Relaxed surfaces of La5Si3O13 (P63/m)

Miller indices refer to the conventional cell with roughly a = 9.8 Å, c = 7.3 Å. A slab's termination, or an adsorbate's site, needn't be the most stable one. Unless it was free, the lattice is the bulk crystal's, which may come from another functional.

A (0001) slab (10 La, 26 O and 6 Si atoms), relaxed in r2SCAN with the first 8 atoms held:
42
Lattice="9.7874 0 0 -4.8937 8.4762 0 0 0 22.9781" pbc="T T F"
O 6.875 0.788 9.738
O 2.139 2.128 9.738
O 5.667 5.56 9.738
La 0 5.651 10.176
La 4.894 2.825 10.299
O -0.773 2.916 10.737
O 2.755 6.348 10.737
O -1.982 7.688 10.737
La 4.892 2.826 6.918
O 6.741 1.051 7.17
O 2.431 2.117 7.171
O 5.509 5.308 7.171
O 0.001 0.001 8.448
Si 6.066 0.236 8.414
Si 2.065 3.108 8.417
O 0.639 3.859 8.415
Si 6.551 5.134 8.416
O -1.874 5.996 8.409
O 1.239 7.102 8.41
O 4.561 0.868 8.548
La -1.109 2.063 8.496
La 3.661 6.484 8.496
La -2.551 8.404 8.497
O 6.755 3.515 8.554
O 3.367 4.092 8.551
O 1.526 4.384 11.924
O -1.861 4.961 11.921
O 0.333 7.609 11.926
La 7.445 0.072 11.979
La 1.233 1.992 11.98
La 6.003 6.413 11.979
O 4.893 8.474 12.027
O 3.655 1.374 12.066
O 6.768 2.48 12.066
Si -1.658 3.342 12.059
O 4.255 4.617 12.061
Si 2.828 5.368 12.059
Si -1.172 8.241 12.061
O -0.615 3.168 13.304
O 2.462 6.359 13.303
O -1.846 7.425 13.305
La 0.001 5.651 13.557

A (0001) slab (10 La, 26 O and 6 Si atoms), relaxed in r2SCAN with the first 17 atoms held:
42
Lattice="9.7874 0 0 -4.8937 8.4762 0 0 0 22.9781" pbc="T T F"
La 4.892 2.826 6.919
O 6.741 1.051 7.172
O 2.431 2.117 7.173
O 5.509 5.308 7.173
O 0.001 0.001 8.45
Si 6.066 0.236 8.416
Si 2.065 3.108 8.419
O 0.639 3.859 8.417
Si 6.551 5.134 8.418
O -1.874 5.996 8.411
O 1.239 7.102 8.412
O 4.561 0.868 8.55
La -1.109 2.063 8.498
La 3.661 6.484 8.497
La -2.551 8.404 8.499
O 6.755 3.515 8.556
O 3.367 4.092 8.553
O 6.923 0.758 9.737
O 2.088 2.099 9.737
O 5.67 5.626 9.734
La -0.003 5.661 9.916
La 4.898 2.813 10.515
O -0.781 2.661 10.743
O 2.942 6.453 10.73
O -2.16 7.789 10.732
O 1.538 4.411 11.706
O -1.837 4.919 11.694
O 0.307 7.612 11.715
La 7.475 0.077 11.962
La 1.231 1.965 11.967
Si -1.637 3.327 11.986
Si 2.822 5.383 11.978
La 5.991 6.416 11.964
Si -1.182 8.221 11.988
O 3.68 1.359 12.095
O 6.759 2.507 12.1
O 4.23 4.59 12.078
O -4.884 8.462 12.169
O -0.593 3.238 13.237
O 2.391 6.334 13.233
O -1.787 7.358 13.236
La 0.006 5.645 13.427

A (0001) slab with H2O added as an adsorbate (2 H, 10 La, 27 O and 6 Si atoms), relaxed in r2SCAN with the first 17 atoms held:
45
Lattice="9.7874 0 0 -4.8937 8.4762 0 0 0 22.9781" pbc="T T F"
La 4.892 2.826 6.919
O 6.741 1.051 7.172
O 2.431 2.117 7.173
O 5.509 5.308 7.173
O 0.001 0.001 8.45
Si 6.066 0.236 8.416
Si 2.065 3.108 8.419
O 0.639 3.859 8.417
Si 6.551 5.134 8.418
O -1.874 5.996 8.411
O 1.239 7.102 8.412
O 4.561 0.868 8.55
La -1.109 2.063 8.498
La 3.661 6.484 8.497
La -2.551 8.404 8.499
O 6.755 3.515 8.556
O 3.367 4.092 8.553
O 2.094 2.103 9.744
O 5.685 5.629 9.737
O 6.898 0.756 9.76
La -0.059 5.627 9.92
La 4.919 2.822 10.459
O -0.736 2.905 10.68
O 2.965 6.512 10.748
O -2.055 7.663 10.684
O 1.472 4.527 11.649
O 3.891 1.291 11.929
O -1.706 5.032 11.903
La 5.93 6.473 11.943
La 7.398 0.083 12.005
La 1.277 1.983 12.047
O 6.793 2.582 12.032
Si -1.602 3.396 11.987
O 4.21 4.567 12
Si 2.83 5.398 11.954
O 0.22 7.331 11.978
Si -1.188 8.169 11.99
O 9.706 0.047 12.069
O -0.597 3.123 13.246
O -2.161 7.741 13.232
O 2.494 6.311 13.267
La 0.273 5.354 13.67
H -1.508 7.41 14.467
O -0.906 6.959 15.211
H -0.886 7.529 15.981

A (0001) slab with H2O added as an adsorbate (2 H, 10 La, 27 O and 6 Si atoms), relaxed in r2SCAN with the first 17 atoms held:
45
Lattice="9.7874 0 0 -4.8937 8.4762 0 0 0 22.9781" pbc="T T F"
La 4.892 2.826 6.919
O 6.741 1.051 7.172
O 2.431 2.117 7.173
O 5.509 5.308 7.173
O 0.001 0.001 8.45
Si 6.066 0.236 8.416
Si 2.065 3.108 8.419
O 0.639 3.859 8.417
Si 6.551 5.134 8.418
O -1.874 5.996 8.411
O 1.239 7.102 8.412
O 4.561 0.868 8.55
La -1.109 2.063 8.498
La 3.661 6.484 8.497
La -2.551 8.404 8.499
O 6.755 3.515 8.556
O 3.367 4.092 8.553
O 2.088 2.099 9.738
O 5.685 5.623 9.737
O 6.902 0.758 9.76
La -0.066 5.594 9.934
La 4.931 2.831 10.449
O -0.75 2.981 10.66
O -2.117 7.7 10.733
O 3.046 6.538 10.764
O 1.493 4.547 11.595
O 3.892 1.317 11.927
O -1.747 5.061 11.928
Si 2.841 5.406 11.949
La 5.876 6.463 11.927
O 0.22 7.349 11.948
La 7.417 0.093 12.019
La 1.271 2.027 12.04
O 6.792 2.586 12.017
Si -1.618 3.426 11.988
O 4.217 4.561 12
Si -1.162 8.2 11.963
O 9.723 0.064 12.094
O -0.607 3.119 13.23
O 2.512 6.322 13.258
O -2.129 7.798 13.265
La 0.288 5.348 13.735
H -1.668 7.478 14.127
O -0.842 6.724 15.175
H -0.996 7.085 16.049

A (0001) slab with H2O added as an adsorbate (2 H, 10 La, 27 O and 6 Si atoms), relaxed in r2SCAN with the first 17 atoms held:
45
Lattice="9.7874 0 0 -4.8937 8.4762 0 0 0 22.9781" pbc="T T F"
La 4.892 2.826 6.919
O 6.741 1.051 7.172
O 2.431 2.117 7.173
O 5.509 5.308 7.173
O 0.001 0.001 8.45
Si 6.066 0.236 8.416
Si 2.065 3.108 8.419
O 0.639 3.859 8.417
Si 6.551 5.134 8.418
O -1.874 5.996 8.411
O 1.239 7.102 8.412
O 4.561 0.868 8.55
La -1.109 2.063 8.498
La 3.661 6.484 8.497
La -2.551 8.404 8.499
O 6.755 3.515 8.556
O 3.367 4.092 8.553
O 2.092 2.103 9.744
O 5.686 5.628 9.738
O 6.898 0.756 9.76
La -0.058 5.627 9.921
La 4.919 2.824 10.458
O -0.735 2.91 10.679
O 2.953 6.507 10.744
O -2.046 7.657 10.683
O 1.471 4.522 11.656
O 3.89 1.295 11.92
O -1.702 5.033 11.909
La 5.934 6.472 11.942
La 7.399 0.083 12.002
La 1.279 1.977 12.046
O 6.795 2.582 12.033
Si -1.601 3.395 11.987
O 4.211 4.57 11.998
Si 2.83 5.398 11.955
O 0.217 7.334 11.997
Si -1.19 8.173 11.993
O 9.704 0.045 12.059
O -0.595 3.12 13.246
O -2.178 7.765 13.229
O 2.495 6.311 13.268
La 0.274 5.345 13.676
H -1.57 7.361 14.491
O -1.013 6.867 15.229
H -1.102 7.343 16.057

A (0001) slab (10 La, 26 O and 6 Si atoms), relaxed in r2SCAN with the first 17 atoms held:
42
Lattice="9.7874 0 0 -4.8937 8.4762 0 0 0 22.9781" pbc="T T F"
La 4.892 2.826 6.919
O 6.741 1.051 7.172
O 2.431 2.117 7.173
O 5.509 5.308 7.173
O 0.001 0.001 8.45
Si 6.066 0.236 8.416
Si 2.065 3.108 8.419
O 0.639 3.859 8.417
Si 6.551 5.134 8.418
O -1.874 5.996 8.411
O 1.239 7.102 8.412
O 4.561 0.868 8.55
La -1.109 2.063 8.498
La 3.661 6.484 8.497
La -2.551 8.404 8.499
O 6.755 3.515 8.556
O 3.367 4.092 8.553
O 6.917 0.746 9.741
O 5.676 5.638 9.73
O 2.124 2.122 9.76
La -0.022 5.685 9.844
La 4.838 2.774 10.511
O 2.994 6.506 10.742
O -2.145 7.711 10.725
O -0.765 2.563 10.767
O 1.4 4.566 11.648
O -1.705 4.941 11.597
O 0.309 7.434 11.691
Si -1.633 3.341 11.929
La 7.509 0.098 11.957
O 6.726 2.592 12.033
O 4.131 4.538 12.023
Si 2.777 5.417 11.964
La 5.987 6.391 11.959
Si -1.156 8.107 11.987
O 3.752 1.244 12.077
La 1.262 1.997 12.077
O -4.851 8.446 12.213
O -0.666 3.249 13.238
O 2.398 6.368 13.235
O -1.754 7.261 13.254
La 0.079 5.528 13.52

A (0001) slab with NH3 added as an adsorbate (3 H, 10 La, 1 N, 26 O and 6 Si atoms, net moment 2 μB), relaxed in r2SCAN with the first 17 atoms held:
46
Lattice="9.7874 0 0 -4.8937 8.4762 0 0 0 22.9781" pbc="T T F"
La 4.892 2.826 6.919
O 6.741 1.051 7.172
O 2.431 2.117 7.173
O 5.509 5.308 7.173
O 0.001 0.001 8.45
Si 6.066 0.236 8.416
Si 2.065 3.108 8.419
O 0.639 3.859 8.417
Si 6.551 5.134 8.418
O -1.874 5.996 8.411
O 1.239 7.102 8.412
O 4.561 0.868 8.55
La -1.109 2.063 8.498
La 3.661 6.484 8.497
La -2.551 8.404 8.499
O 6.755 3.515 8.556
O 3.367 4.092 8.553
O 6.932 0.751 9.732
O 2.079 2.11 9.74
O 5.672 5.58 9.758
La 0.02 5.662 9.851
La 4.899 2.893 10.512
O 2.884 6.485 10.726
O -0.758 2.608 10.757
O -2.244 7.821 10.754
O -1.655 4.964 11.637
O 0.267 7.484 11.609
O 1.393 4.508 11.694
La 7.464 0.096 11.949
Si -1.162 8.214 11.93
O 3.781 1.349 12.025
La 1.239 1.935 11.959
Si -1.587 3.355 11.977
Si 2.723 5.426 11.983
O 6.768 2.612 12.054
O 4.103 4.589 12.062
La 6.007 6.38 12.073
O 4.885 8.452 12.209
O -0.565 3.219 13.247
O -1.727 7.434 13.245
O 2.316 6.374 13.252
La -0.112 5.649 13.539
N -0.037 5.167 16.208
H -0.292 4.187 16.317
H -0.807 5.688 16.628
H 0.792 5.328 16.78

A (0001) slab with NH3 added as an adsorbate (3 H, 10 La, 1 N, 26 O and 6 Si atoms, net moment 2 μB), relaxed in r2SCAN with the first 17 atoms held:
46
Lattice="9.7874 0 0 -4.8937 8.4762 0 0 0 22.9781" pbc="T T F"
La 4.892 2.826 6.919
O 6.741 1.051 7.172
O 2.431 2.117 7.173
O 5.509 5.308 7.173
O 0.001 0.001 8.45
Si 6.066 0.236 8.416
Si 2.065 3.108 8.419
O 0.639 3.859 8.417
Si 6.551 5.134 8.418
O -1.874 5.996 8.411
O 1.239 7.102 8.412
O 4.561 0.868 8.55
La -1.109 2.063 8.498
La 3.661 6.484 8.497
La -2.551 8.404 8.499
O 6.755 3.515 8.556
O 3.367 4.092 8.553
O 6.936 0.747 9.729
O 2.079 2.111 9.74
O 5.67 5.579 9.758
La 0.032 5.662 9.85
La 4.889 2.894 10.51
O 2.852 6.472 10.717
O -0.762 2.589 10.759
O -2.273 7.844 10.769
O -1.645 4.958 11.623
O 0.253 7.491 11.594
O 1.387 4.491 11.704
La 7.452 0.092 11.946
Si -1.172 8.218 11.933
O 3.775 1.354 12.031
La 1.23 1.913 11.955
O 6.757 2.617 12.039
Si -1.592 3.349 11.97
Si 2.711 5.42 11.982
O 4.099 4.597 12.062
La 6.008 6.368 12.081
O 4.867 8.434 12.218
O -0.586 3.206 13.25
O 2.296 6.37 13.248
O -1.726 7.432 13.25
La -0.12 5.635 13.534
H -1.601 4.759 15.895
N -0.584 4.804 16.049
H -0.278 3.845 16.194
H -0.438 5.305 16.92

A (0001) slab (10 La, 26 O and 6 Si atoms), relaxed in r2SCAN with the first 17 atoms held:
42
Lattice="9.7874 0 0 -4.8937 8.4762 0 0 0 22.9781" pbc="T T F"
La 4.892 2.826 6.919
O 6.741 1.051 7.172
O 2.431 2.117 7.173
O 5.509 5.308 7.173
O 0.001 0.001 8.45
Si 6.066 0.236 8.416
Si 2.065 3.108 8.419
O 0.639 3.859 8.417
Si 6.551 5.134 8.418
O -1.874 5.996 8.411
O 1.239 7.102 8.412
O 4.561 0.868 8.55
La -1.109 2.063 8.498
La 3.661 6.484 8.497
La -2.551 8.404 8.499
O 6.755 3.515 8.556
O 3.367 4.092 8.553
O 6.934 0.746 9.732
O 2.078 2.111 9.74
O 5.67 5.577 9.759
La 0.032 5.656 9.843
La 4.887 2.897 10.512
O -0.761 2.615 10.748
O 2.86 6.481 10.725
O -2.279 7.846 10.762
O -1.639 4.975 11.645
O 0.243 7.475 11.602
O 1.39 4.492 11.684
Si -1.179 8.216 11.928
La 7.441 0.095 11.956
O 3.779 1.351 12.028
La 1.226 1.922 11.959
O 6.761 2.627 12.037
Si -1.588 3.359 11.969
Si 2.708 5.421 11.982
O 4.096 4.599 12.07
La 5.996 6.38 12.079
O 4.851 8.448 12.212
O -0.567 3.221 13.236
O -1.743 7.428 13.238
O 2.276 6.358 13.253
La -0.138 5.644 13.519
